Relaxed surfaces of Sc3C2 (C2/m)

Miller indices refer to the conventional cell with roughly a = 11.1 Å, b = 3.4 Å, c = 9.5 Å, beta = 115.2°. A slab's termination, or an adsorbate's site, needn't be the most stable one. Unless it was free, the lattice is the bulk crystal's, which may come from another functional.

A (10-1) slab (12 C and 18 Sc atoms, net moment 1.9 μB), relaxed in r2SCAN:
30
Lattice="3.3583 0 0 0 11.2206 0 0 0 27.5151" pbc="T T F"
Sc 0 3.427 7.561
C 1.679 4.596 8.177
Sc 0 6.284 8.808
Sc 1.679 0.709 8.976
C 0 2.087 9.414
C 1.679 7.544 9.63
Sc 1.679 3.549 10.085
Sc 0 9.038 10.29
C 1.679 10.739 10.763
Sc 0 0.779 11.566
Sc 1.679 6.839 11.725
C 0 8.179 12.441
Sc 1.679 9.761 12.983
Sc 0 4.182 13.218
C 0 0 13.758
C 1.679 5.61 13.758
Sc 0 7.038 14.298
Sc 1.679 1.459 14.533
C 0 3.041 15.074
Sc 1.679 4.381 15.791
Sc 0 10.441 15.95
C 1.679 0.482 16.753
Sc 0 2.183 17.225
Sc 1.679 7.671 17.43
C 1.679 3.676 17.885
C 0 9.134 18.101
Sc 1.679 10.512 18.539
Sc 0 4.937 18.707
C 1.679 6.624 19.338
Sc 0 7.793 19.954

A (310) slab (20 C and 30 Sc atoms, net moment 5.8 μB), relaxed in r2SCAN:
50
Lattice="7.4884 0 0 2.8648 8.9836 0 0 0 24.7493" pbc="T T F"
Sc 7.309 0.081 7.356
Sc 4.162 5.778 7.403
C 5.22 0.628 7.665
Sc 2.995 1.561 7.721
C 0.732 2.097 7.673
C 3.759 3.731 7.699
C 2.242 6.727 7.691
Sc 7.611 7.498 7.738
Sc 5.914 2.787 7.795
Sc 1.608 4.262 7.755
Sc 5.113 0.716 9.875
Sc 9.517 6.549 9.867
C 2.949 1.312 9.974
Sc 8.196 2.23 9.968
C 5.952 2.877 10.012
C 1.46 4.433 9.985
C 7.403 7.385 9.989
Sc 3.69 3.547 10.06
Sc 5.281 8.18 10.095
Sc 6.814 5.039 10.154
Sc 2.815 1.445 12.203
Sc 7.224 7.277 12.247
Sc 5.94 2.968 12.343
C 0.675 2.032 12.373
C 3.681 3.602 12.375
Sc 1.422 4.237 12.406
C 6.688 5.172 12.376
C 5.114 8.094 12.375
Sc 4.547 5.759 12.547
Sc 3.003 8.91 12.503
Sc 8.037 2.165 14.595
Sc 3.672 3.657 14.689
C 1.41 4.328 14.738
Sc 4.946 8.008 14.654
C 5.903 2.771 14.764
Sc 6.654 4.974 14.781
C 4.414 5.892 14.775
C 2.824 8.803 14.761
Sc 5.333 0.656 14.883
Sc 2.249 6.488 14.875
Sc 5.754 2.942 16.994
C 3.604 3.474 17.05
Sc 1.448 4.417 16.954
Sc 4.367 5.643 17.028
Sc 10.104 8.69 17.011
C 5.12 0.477 17.059
C 6.63 5.107 17.076
C 2.142 6.576 17.085
Sc 3.201 1.426 17.347
Sc 7.542 7.123 17.394

A (10-2) slab (20 C and 30 Sc atoms, net moment 6.6 μB), relaxed in r2SCAN:
50
Lattice="3.3583 0 0 0 20.2111 0 0 0 24.5585" pbc="T T F"
Sc 0 6.543 7.517
Sc 0 13.595 7.489
C 1.679 5.153 7.635
Sc 0 10.468 7.637
Sc 0 16.784 7.628
C 1.679 18.49 7.592
Sc 0 19.859 7.609
Sc 0 3.591 7.699
C 1.679 11.828 7.672
C 1.679 15.09 7.712
C 0 3.364 9.825
Sc 1.679 11.723 9.836
Sc 1.679 18.53 9.807
C 0 0.028 9.894
C 0 10.189 9.942
Sc 1.679 15.397 9.902
Sc 1.679 1.616 9.989
Sc 1.679 4.824 9.986
Sc 1.679 8.669 10.035
C 0 16.873 10.024
Sc 0 0.181 12.201
Sc 0 3.363 12.174
C 1.679 8.365 12.204
Sc 0 16.629 12.157
C 1.679 5.014 12.279
C 1.679 15.12 12.279
C 1.679 1.664 12.354
Sc 0 6.666 12.385
Sc 0 9.848 12.357
Sc 0 13.611 12.401
Sc 1.679 1.36 14.523
C 0 13.367 14.535
Sc 1.679 5.204 14.573
Sc 1.679 8.413 14.569
C 0 20.051 14.616
C 0 6.664 14.734
C 0 10.001 14.665
Sc 1.679 14.843 14.657
Sc 1.679 18.517 14.723
Sc 1.679 11.71 14.751
C 1.679 15.15 16.846
C 1.679 4.876 16.923
Sc 0 6.438 16.859
Sc 0 10.381 16.949
Sc 0 13.456 16.931
C 1.679 18.412 16.886
Sc 0 19.772 16.922
Sc 0 3.486 17.042
C 1.679 11.75 16.966
Sc 0 16.645 17.069

A (20-3) slab (16 C and 24 Sc atoms, net moment 5.3 μB), relaxed in r2SCAN with the first 15 atoms held:
40
Lattice="3.3583 0 0 -1.6791 15.3784 0 0 0 26.641" pbc="T T F"
Sc 1.679 9.182 10.98
C 0 10.784 11.329
Sc 1.679 12.387 11.678
C 0 14.101 11.765
Sc 0 0.156 12.11
Sc 0 3.88 12.76
C 1.679 5.392 12.878
Sc 0 6.905 12.996
Sc 0 10.628 13.645
C 1.679 12.062 13.99
Sc 0 13.776 14.077
C 0 0 14.426
Sc 1.679 1.603 14.776
C 0 3.316 14.863
Sc 1.679 4.75 15.207
Sc 0 1.552 7.549
C 1.679 2.843 7.802
Sc 0 4.659 7.931
C 1.679 6.072 8.369
Sc 0 7.767 8.555
C 1.679 9.455 8.777
Sc 0 10.798 8.994
C 0 0.796 9.708
Sc 0 14.674 9.672
Sc 1.679 2.363 9.922
Sc 1.679 6.047 10.576
C 0 7.476 10.929
Sc 1.679 8.393 15.817
C 0 9.92 15.967
Sc 1.679 11.455 16.105
Sc 1.679 15.22 16.715
C 1.679 1.285 17.153
Sc 0 3.062 17.175
C 1.679 4.663 17.417
Sc 0 6.154 17.846
C 1.679 7.908 17.933
Sc 0 9.269 18.185
Sc 0 13.099 18.882
C 1.679 14.545 19.033
Sc 1.679 0.639 19.164
